Relaxed surfaces of Ta4C3 (R3m)

Miller indices refer to the conventional cell with roughly a = 3.1 Å, c = 30.7 Å. A slab's termination, or an adsorbate's site, needn't be the most stable one. Unless it was free, the lattice is the bulk crystal's, which may come from another functional.

A (10-17) slab (12 C and 16 Ta atoms), relaxed in r2SCAN with the first 14 atoms held:
28
Lattice="3.1186 0 0 -1.5593 12.0018 0 0 0 23.1717" pbc="T T F"
C 1.559 8.811 6.255
C 1.559 0.255 6.962
C 1.559 3.401 7.124
Ta 1.559 10.668 7.117
Ta 0 1.743 7.268
Ta 0 8.058 7.325
Ta 0 4.81 7.447
C 0 9.911 8.499
Ta 1.559 0.013 9.316
C 0 1.649 9.365
Ta 1.559 3.244 9.439
C 0 4.792 9.541
Ta 1.559 6.327 9.652
Ta 1.559 9.395 9.875
C 1.559 11.317 10.784
Ta 0 1.43 11.576
C 1.559 3.08 11.67
Ta 0 4.673 11.668
C 1.559 6.215 11.839
Ta 0 7.789 11.94
Ta 0 10.778 12.175
C 1.559 0.765 13.077
Ta 1.559 2.991 13.788
Ta 1.56 6.1 13.925
C 0 4.462 14.018
Ta 1.56 9.123 14.092
Ta 0 0.283 14.337
C 0.001 7.652 14.268

A (10-17) slab with H added as an adsorbate (24 C, 1 H and 32 Ta atoms), relaxed in r2SCAN with the first 28 atoms held:
57
Lattice="6.2371 0 0 -1.5593 12.0018 0 0 0 23.1717" pbc="T T F"
Ta 0 0.27 6.308
Ta 3.119 0.27 6.308
C 0 7.657 6.399
C 3.119 7.657 6.399
C 0 4.457 6.625
C 3.119 4.457 6.625
Ta 1.56 9.129 6.593
Ta 4.678 9.129 6.593
Ta 1.559 6.101 6.727
Ta 4.678 6.101 6.727
Ta 1.559 2.984 6.864
Ta 4.678 2.984 6.864
C 1.559 0.772 7.564
C 4.678 0.772 7.564
Ta 0 10.813 8.499
Ta 3.119 10.813 8.499
Ta 0 7.745 8.721
Ta 3.119 7.745 8.721
C 1.559 6.211 8.832
C 4.678 6.211 8.832
Ta 0 4.662 8.935
Ta 3.119 4.662 8.935
C 1.559 3.067 9.008
C 4.678 3.067 9.008
Ta 0 1.431 9.057
Ta 3.119 1.431 9.057
C 1.559 11.329 9.875
C 4.678 11.329 9.875
Ta 1.559 9.355 10.797
Ta 4.678 9.353 10.793
Ta 1.56 6.349 11.004
Ta 4.678 6.354 11.008
C 0 4.821 11.106
C 3.119 4.821 11.107
Ta 1.558 3.252 11.155
Ta 4.679 3.253 11.155
Ta 1.561 0.006 11.327
Ta 4.677 0.006 11.327
C 0 1.645 11.327
C 3.119 1.643 11.325
C -0.002 9.893 12.172
C 3.122 9.892 12.172
Ta 0.002 4.817 13.186
Ta 3.117 4.828 13.187
Ta -0.013 8.052 13.31
Ta 3.133 8.051 13.31
Ta 0.001 1.774 13.39
Ta 3.118 1.791 13.384
C 1.559 3.418 13.523
C 4.678 3.42 13.52
Ta 1.56 10.738 13.511
Ta 4.678 10.675 13.534
C 1.557 0.267 13.685
C 4.68 0.267 13.684
C 4.679 8.756 14.384
C 1.56 8.819 14.492
H 1.561 8.889 15.584

A (10-17) slab with H added as an adsorbate (24 C, 1 H and 32 Ta atoms), relaxed in r2SCAN with the first 28 atoms held:
57
Lattice="6.2371 0 0 -1.5593 12.0018 0 0 0 23.1717" pbc="T T F"
Ta 0 0.27 6.308
Ta 3.119 0.27 6.308
C 0 7.657 6.399
C 3.119 7.657 6.399
C 0 4.457 6.625
C 3.119 4.457 6.625
Ta 1.56 9.129 6.593
Ta 4.678 9.129 6.593
Ta 1.559 6.101 6.727
Ta 4.678 6.101 6.727
Ta 1.559 2.984 6.864
Ta 4.678 2.984 6.864
C 1.559 0.772 7.564
C 4.678 0.772 7.564
Ta 0 10.813 8.499
Ta 3.119 10.813 8.499
Ta 0 7.745 8.721
Ta 3.119 7.745 8.721
C 1.559 6.211 8.832
C 4.678 6.211 8.832
Ta 0 4.662 8.935
Ta 3.119 4.662 8.935
C 1.559 3.067 9.008
C 4.678 3.067 9.008
Ta 0 1.431 9.057
Ta 3.119 1.431 9.057
C 1.559 11.329 9.875
C 4.678 11.329 9.875
Ta 1.553 9.355 10.798
Ta 4.683 9.354 10.799
Ta 1.55 6.344 11.012
Ta 4.688 6.343 11.013
C 0 4.808 11.128
C 3.119 4.823 11.107
Ta 1.562 3.255 11.153
Ta 4.676 3.25 11.154
Ta 1.557 0.027 11.305
Ta 4.68 0.015 11.31
C 3.12 1.648 11.314
C -0.001 1.653 11.32
C 0 9.904 12.154
C 3.119 9.9 12.16
Ta 0.001 4.841 13.246
Ta 3.12 4.793 13.18
Ta 3.119 8.065 13.331
Ta -0.001 1.748 13.387
Ta 3.121 1.73 13.379
Ta -0.001 8.004 13.409
C 1.552 3.401 13.504
C 4.687 3.402 13.502
Ta 1.551 10.658 13.525
Ta 4.686 10.663 13.525
C 4.678 0.249 13.681
C 1.559 0.251 13.679
H 0.001 6.314 14.398
C 1.573 8.821 14.415
C 4.664 8.82 14.414

A (10-17) slab with H added as an adsorbate (24 C, 1 H and 32 Ta atoms), relaxed in r2SCAN with the first 28 atoms held:
57
Lattice="6.2371 0 0 -1.5593 12.0018 0 0 0 23.1717" pbc="T T F"
C 1.559 8.811 6.255
C 4.678 8.811 6.255
C 1.559 0.255 6.962
C 4.678 0.255 6.962
C 1.559 3.401 7.124
C 4.678 3.401 7.124
Ta 1.559 10.668 7.117
Ta 4.678 10.668 7.117
Ta 0 1.743 7.268
Ta 3.119 1.743 7.268
Ta 0 8.058 7.325
Ta 3.118 8.058 7.325
Ta 0 4.81 7.447
Ta 3.119 4.81 7.447
C 0 9.911 8.499
C 3.119 9.911 8.499
Ta 1.559 0.013 9.316
Ta 4.678 0.013 9.316
C 0 1.649 9.365
C 3.119 1.649 9.365
Ta 1.559 3.244 9.439
Ta 4.678 3.244 9.439
C 0 4.792 9.541
C 3.119 4.792 9.541
Ta 1.559 6.327 9.652
Ta 4.678 6.327 9.652
Ta 1.559 9.395 9.875
Ta 4.678 9.395 9.875
C 1.559 11.312 10.782
C 4.677 11.32 10.783
Ta 0.001 1.43 11.567
Ta 3.118 1.432 11.583
C 1.56 3.084 11.667
C 4.677 3.082 11.668
Ta 0.003 4.675 11.67
Ta 3.115 4.675 11.669
C 1.559 6.217 11.84
C 4.678 6.219 11.838
Ta -0.002 7.795 11.94
Ta 3.12 7.795 11.939
Ta -0.001 10.776 12.171
Ta 3.119 10.775 12.17
C 1.562 0.768 13.074
C 4.674 0.768 13.074
Ta 1.56 2.991 13.785
Ta 4.676 2.986 13.785
Ta 1.559 6.114 13.924
Ta 4.677 6.084 13.92
C -0.001 4.463 14.019
C 3.119 4.464 14.016
Ta 4.678 9.106 14.013
Ta 1.559 9.157 14.224
Ta 3.118 0.227 14.34
Ta 0 0.299 14.324
C 0.008 7.656 14.258
C 3.11 7.656 14.259
H 1.557 10.64 15.467

A (10-17) slab with S added as an adsorbate (24 C, 1 S and 32 Ta atoms), relaxed in r2SCAN with the first 28 atoms held:
57
Lattice="6.2371 0 0 -1.5593 12.0018 0 0 0 23.1717" pbc="T T F"
C 1.559 8.811 6.255
C 4.678 8.811 6.255
C 1.559 0.255 6.962
C 4.678 0.255 6.962
C 1.559 3.401 7.124
C 4.678 3.401 7.124
Ta 1.559 10.668 7.117
Ta 4.678 10.668 7.117
Ta 0 1.743 7.268
Ta 3.119 1.743 7.268
Ta 0 8.058 7.325
Ta 3.118 8.058 7.325
Ta 0 4.81 7.447
Ta 3.119 4.81 7.447
C 0 9.911 8.499
C 3.119 9.911 8.499
Ta 1.559 0.013 9.316
Ta 4.678 0.013 9.316
C 0 1.649 9.365
C 3.119 1.649 9.365
Ta 1.559 3.244 9.439
Ta 4.678 3.244 9.439
C 0 4.792 9.541
C 3.119 4.792 9.541
Ta 1.559 6.327 9.652
Ta 4.678 6.327 9.652
Ta 1.559 9.395 9.875
Ta 4.678 9.395 9.875
C 1.575 11.317 10.793
C 4.662 11.317 10.792
Ta 0.001 1.421 11.578
Ta 3.118 1.422 11.579
C 1.56 3.086 11.665
C 4.677 3.086 11.667
Ta -0.001 4.676 11.668
Ta 3.119 4.687 11.672
C 1.559 6.226 11.839
C 4.679 6.227 11.84
Ta 0.001 7.791 11.955
Ta 3.118 7.807 11.954
Ta 0 10.774 12.117
Ta 3.119 10.779 12.219
C 1.559 0.75 13.059
C 4.678 0.762 13.056
Ta 1.56 2.985 13.781
Ta 4.677 2.984 13.782
Ta 1.561 6.1 13.924
Ta 4.677 6.103 13.925
C 0 4.461 14.008
C 3.119 4.461 14.014
C 0 7.609 14.23
Ta 1.524 9.126 14.191
Ta 4.713 9.127 14.19
C 3.119 7.675 14.27
Ta 0.022 0.302 14.366
Ta 3.097 0.3 14.366
S -0.001 10.69 15.632

A (0001) slab (3 C and 4 Ta atoms), relaxed in r2SCAN with the first 4 atoms held:
7
Lattice="3.1186 0 0 -1.5593 2.7008 0 0 0 22.6202" pbc="T T F"
Ta 0 0 6.234
C 1.559 0.9 7.357
Ta 0 1.801 8.722
C 1.559 0.9 10.09
Ta 0 0 11.419
C 0 1.801 12.708
Ta 1.559 0.9 13.891

A (0001) slab with H added as an adsorbate (12 C, 1 H and 16 Ta atoms), relaxed in r2SCAN with the first 16 atoms held:
29
Lattice="6.2371 0 0 -3.1186 5.4015 0 0 0 22.6202" pbc="T T F"
Ta 0 0 6.234
Ta 3.119 0 6.234
Ta -1.559 2.701 6.234
Ta 1.559 2.701 6.234
C 1.559 0.9 7.357
C 4.678 0.9 7.357
C 0 3.601 7.357
C 3.119 3.601 7.357
Ta 0 1.801 8.722
Ta 3.119 1.801 8.722
Ta -1.559 4.501 8.722
Ta 1.559 4.501 8.722
C 1.559 0.9 10.09
C 4.678 0.9 10.09
C 0 3.601 10.09
C 3.119 3.601 10.09
Ta 0 0.003 11.414
Ta 3.119 0 11.42
Ta -1.557 2.699 11.414
Ta 1.557 2.699 11.414
C 0 1.801 12.665
C 3.119 1.802 12.712
C -1.56 4.501 12.712
C 1.561 4.501 12.712
Ta 1.545 0.909 13.891
Ta 4.692 0.909 13.891
Ta 0 3.585 13.891
Ta 3.119 3.601 13.895
H 3.119 0 14.839

A (0001) slab with H added as an adsorbate (12 C, 1 H and 16 Ta atoms), relaxed in r2SCAN with the first 16 atoms held:
29
Lattice="6.2371 0 0 -3.1186 5.4015 0 0 0 22.6202" pbc="T T F"
Ta 1.559 0.9 6.237
Ta 4.678 0.9 6.237
Ta 0 3.601 6.237
Ta 3.119 3.601 6.237
C 0 1.801 7.421
C 3.119 1.801 7.421
C -1.559 4.501 7.421
C 1.559 4.501 7.421
Ta 0 0 8.712
Ta 3.119 0 8.712
Ta -1.559 2.701 8.712
Ta 1.559 2.701 8.712
C 1.559 0.9 10.031
C 4.678 0.9 10.031
C 0 3.601 10.031
C 3.119 3.601 10.031
Ta -0.003 1.802 11.402
Ta 3.121 1.802 11.402
Ta -1.559 4.498 11.402
Ta 1.559 4.501 11.392
C 1.559 0.9 12.741
C 4.678 0.896 12.772
C 0.003 3.603 12.772
C 3.115 3.603 12.772
Ta 0.003 0.002 13.895
Ta 3.116 0.002 13.895
Ta -1.559 2.701 13.895
Ta 1.559 2.698 13.895
H 1.559 4.501 14.908

A (0001) slab with S added as an adsorbate (12 C, 1 S and 16 Ta atoms), relaxed in r2SCAN with the first 16 atoms held:
29
Lattice="6.2371 0 0 -3.1186 5.4015 0 0 0 22.6202" pbc="T T F"
Ta 0 0 6.234
Ta 3.119 0 6.234
Ta -1.559 2.701 6.234
Ta 1.559 2.701 6.234
C 1.559 0.9 7.357
C 4.678 0.9 7.357
C 0 3.601 7.357
C 3.119 3.601 7.357
Ta 0 1.801 8.722
Ta 3.119 1.801 8.722
Ta -1.559 4.501 8.722
Ta 1.559 4.501 8.722
C 1.559 0.9 10.09
C 4.678 0.9 10.09
C 0 3.601 10.09
C 3.119 3.601 10.09
Ta 3.119 0 11.421
Ta 1.57 2.707 11.415
Ta 4.667 2.707 11.415
Ta 3.119 5.389 11.415
C 0 1.801 12.66
C 3.119 1.819 12.708
C -1.575 4.492 12.708
C 1.575 4.492 12.708
Ta 1.559 0.901 13.91
Ta 4.678 0.901 13.91
Ta 0 3.6 13.91
Ta 3.119 3.601 13.875
S -0.001 1.8 15.649

A (0001) slab with S added as an adsorbate (12 C, 1 S and 16 Ta atoms), relaxed in r2SCAN with the first 16 atoms held:
29
Lattice="6.2371 0 0 -3.1186 5.4015 0 0 0 22.6202" pbc="T T F"
Ta 1.559 0.9 6.237
Ta 4.678 0.9 6.237
Ta 0 3.601 6.237
Ta 3.119 3.601 6.237
C 0 1.801 7.421
C 3.119 1.801 7.421
C -1.559 4.501 7.421
C 1.559 4.501 7.421
Ta 0 0 8.712
Ta 3.119 0 8.712
Ta -1.559 2.701 8.712
Ta 1.559 2.701 8.712
C 1.559 0.9 10.031
C 4.678 0.9 10.031
C 0 3.601 10.031
C 3.119 3.601 10.031
Ta -0.004 1.803 11.399
Ta 3.123 1.803 11.399
Ta -1.559 4.496 11.399
Ta 1.559 4.501 11.406
C 1.559 0.9 12.692
C 4.678 0.885 12.78
C 0.014 3.609 12.78
C 3.105 3.609 12.78
Ta -1.559 2.701 13.837
Ta 0.026 0.015 13.911
Ta 3.092 0.015 13.911
Ta 1.559 2.67 13.911
S 1.56 4.502 15.635

A (10-17) slab with O added as an adsorbate (24 C, 1 O and 32 Ta atoms), relaxed in r2SCAN with the first 28 atoms held:
57
Lattice="6.2371 0 0 -1.5593 12.0018 0 0 0 23.1717" pbc="T T F"
C 1.559 8.811 6.255
C 4.678 8.811 6.255
C 1.559 0.255 6.962
C 4.678 0.255 6.962
C 1.559 3.401 7.124
C 4.678 3.401 7.124
Ta 1.559 10.668 7.117
Ta 4.678 10.668 7.117
Ta 0 1.743 7.268
Ta 3.119 1.743 7.268
Ta 0 8.058 7.325
Ta 3.118 8.058 7.325
Ta 0 4.81 7.447
Ta 3.119 4.81 7.447
C 0 9.911 8.499
C 3.119 9.911 8.499
Ta 1.559 0.013 9.316
Ta 4.678 0.013 9.316
C 0 1.649 9.365
C 3.119 1.649 9.365
Ta 1.559 3.244 9.439
Ta 4.678 3.244 9.439
C 0 4.792 9.541
C 3.119 4.792 9.541
Ta 1.559 6.327 9.652
Ta 4.678 6.327 9.652
Ta 1.559 9.395 9.875
Ta 4.678 9.395 9.875
C 1.559 11.325 10.78
C 4.678 11.313 10.781
Ta 0 1.428 11.601
Ta 3.119 1.422 11.556
C 1.557 3.08 11.665
C 4.681 3.08 11.665
Ta -0.003 4.669 11.669
Ta 3.121 4.67 11.67
C 1.559 6.204 11.837
C 4.678 6.211 11.843
Ta 0.009 7.781 11.927
Ta 3.109 7.782 11.926
Ta -0.006 10.774 12.172
Ta 3.123 10.775 12.172
C 1.558 0.765 13.072
C 4.68 0.765 13.076
Ta 1.561 2.98 13.782
Ta 4.676 2.986 13.782
Ta 1.559 6.066 13.924
Ta 4.678 6.103 13.922
Ta 1.559 9.081 13.906
C 0.001 4.453 14.016
C 3.117 4.453 14.014
C -0.014 7.636 14.236
C 3.133 7.636 14.236
Ta 3.118 0.316 14.311
Ta 4.678 9.18 14.297
Ta 0.002 0.163 14.389
O 4.674 10.632 15.596

A (10-17) slab with O added as an adsorbate (24 C, 1 O and 32 Ta atoms), relaxed in r2SCAN with the first 28 atoms held:
57
Lattice="6.2371 0 0 -1.5593 12.0018 0 0 0 23.1717" pbc="T T F"
Ta 0 0.27 6.308
Ta 3.119 0.27 6.308
C 0 7.657 6.399
C 3.119 7.657 6.399
C 0 4.457 6.625
C 3.119 4.457 6.625
Ta 1.56 9.129 6.593
Ta 4.678 9.129 6.593
Ta 1.559 6.101 6.727
Ta 4.678 6.101 6.727
Ta 1.559 2.984 6.864
Ta 4.678 2.984 6.864
C 1.559 0.772 7.564
C 4.678 0.772 7.564
Ta 0 10.813 8.499
Ta 3.119 10.813 8.499
Ta 0 7.745 8.721
Ta 3.119 7.745 8.721
C 1.559 6.211 8.832
C 4.678 6.211 8.832
Ta 0 4.662 8.935
Ta 3.119 4.662 8.935
C 1.559 3.067 9.008
C 4.678 3.067 9.008
Ta 0 1.431 9.057
Ta 3.119 1.431 9.057
C 1.559 11.329 9.875
C 4.678 11.329 9.875
Ta 1.54 9.359 10.812
Ta 4.698 9.357 10.812
Ta 1.545 6.339 11.016
Ta 4.693 6.337 11.018
C 0 4.811 11.131
C 3.119 4.828 11.106
Ta 1.553 3.271 11.157
Ta 4.685 3.261 11.157
Ta 1.559 0.041 11.296
Ta 4.678 0.013 11.31
C -0.002 1.659 11.315
C 3.122 1.66 11.31
C -0.001 9.918 12.163
C 3.12 9.917 12.158
Ta 3.12 4.786 13.168
Ta 0 4.864 13.329
Ta 3.12 8.112 13.32
Ta 3.122 1.727 13.379
Ta -0.002 1.757 13.382
C 1.561 3.377 13.486
C 4.679 3.379 13.486
Ta 1.545 10.675 13.525
Ta 4.695 10.679 13.524
Ta 0 7.963 13.566
C 1.561 0.261 13.676
C 4.679 0.255 13.679
C 1.602 8.859 14.441
C 4.637 8.859 14.439
O 0.002 6.255 14.576

A (0001) slab with O added as an adsorbate (12 C, 1 O and 16 Ta atoms), relaxed in r2SCAN with the first 16 atoms held:
29
Lattice="6.2371 0 0 -3.1186 5.4015 0 0 0 22.6202" pbc="T T F"
Ta 1.559 0.9 6.237
Ta 4.678 0.9 6.237
Ta 0 3.601 6.237
Ta 3.119 3.601 6.237
C 0 1.801 7.421
C 3.119 1.801 7.421
C -1.559 4.501 7.421
C 1.559 4.501 7.421
Ta 0 0 8.712
Ta 3.119 0 8.712
Ta -1.559 2.701 8.712
Ta 1.559 2.701 8.712
C 1.559 0.9 10.031
C 4.678 0.9 10.031
C 0 3.601 10.031
C 3.119 3.601 10.031
Ta -0.003 1.799 11.404
Ta 3.122 1.799 11.404
Ta -1.559 4.501 11.401
Ta 1.559 4.505 11.404
C 4.678 0.9 12.733
C 1.559 0.88 12.766
C -0.017 3.611 12.766
C 3.135 3.611 12.766
Ta 1.559 2.7 13.815
Ta -1.561 2.708 13.94
Ta -3.113 5.397 13.94
Ta -0.009 5.396 13.941
O -1.558 4.502 15.032

A (0001) slab with O added as an adsorbate (12 C, 1 O and 16 Ta atoms), relaxed in r2SCAN with the first 16 atoms held:
29
Lattice="6.2371 0 0 -3.1186 5.4015 0 0 0 22.6202" pbc="T T F"
Ta 0 0 6.234
Ta 3.119 0 6.234
Ta -1.559 2.701 6.234
Ta 1.559 2.701 6.234
C 1.559 0.9 7.357
C 4.678 0.9 7.357
C 0 3.601 7.357
C 3.119 3.601 7.357
Ta 0 1.801 8.722
Ta 3.119 1.801 8.722
Ta -1.559 4.501 8.722
Ta 1.559 4.501 8.722
C 1.559 0.9 10.09
C 4.678 0.9 10.09
C 0 3.601 10.09
C 3.119 3.601 10.09
Ta 3.137 0.01 11.411
Ta 6.219 0.01 11.411
Ta 1.559 2.701 11.426
Ta 4.678 2.68 11.411
C -1.559 4.501 12.598
C 0.001 1.801 12.718
C 3.118 1.801 12.718
C 1.559 4.5 12.718
Ta 1.559 0.843 13.926
Ta 4.678 0.9 13.875
Ta -0.049 3.629 13.926
Ta 3.167 3.629 13.926
O -1.559 4.501 15.096

A (0001) slab with O added as an adsorbate (12 C, 1 O and 16 Ta atoms), relaxed in r2SCAN with the first 16 atoms held:
29
Lattice="6.2371 0 0 -3.1186 5.4015 0 0 0 22.6202" pbc="T T F"
Ta 0 0 6.234
Ta 3.119 0 6.234
Ta -1.559 2.701 6.234
Ta 1.559 2.701 6.234
C 1.559 0.9 7.357
C 4.678 0.9 7.357
C 0 3.601 7.357
C 3.119 3.601 7.357
Ta 0 1.801 8.722
Ta 3.119 1.801 8.722
Ta -1.559 4.501 8.722
Ta 1.559 4.501 8.722
C 1.559 0.9 10.09
C 4.678 0.9 10.09
C 0 3.601 10.09
C 3.119 3.601 10.09
Ta 0 0 11.411
Ta 3.119 0.014 11.41
Ta 1.572 2.694 11.41
Ta 4.665 2.694 11.41
C 0 1.795 12.703
C 3.119 1.801 12.656
C -1.564 4.504 12.703
C 1.564 4.504 12.703
Ta 0 3.601 13.838
Ta 1.55 0.895 13.926
Ta 4.688 0.895 13.926
Ta 3.119 3.612 13.926
O 0 0 15.014
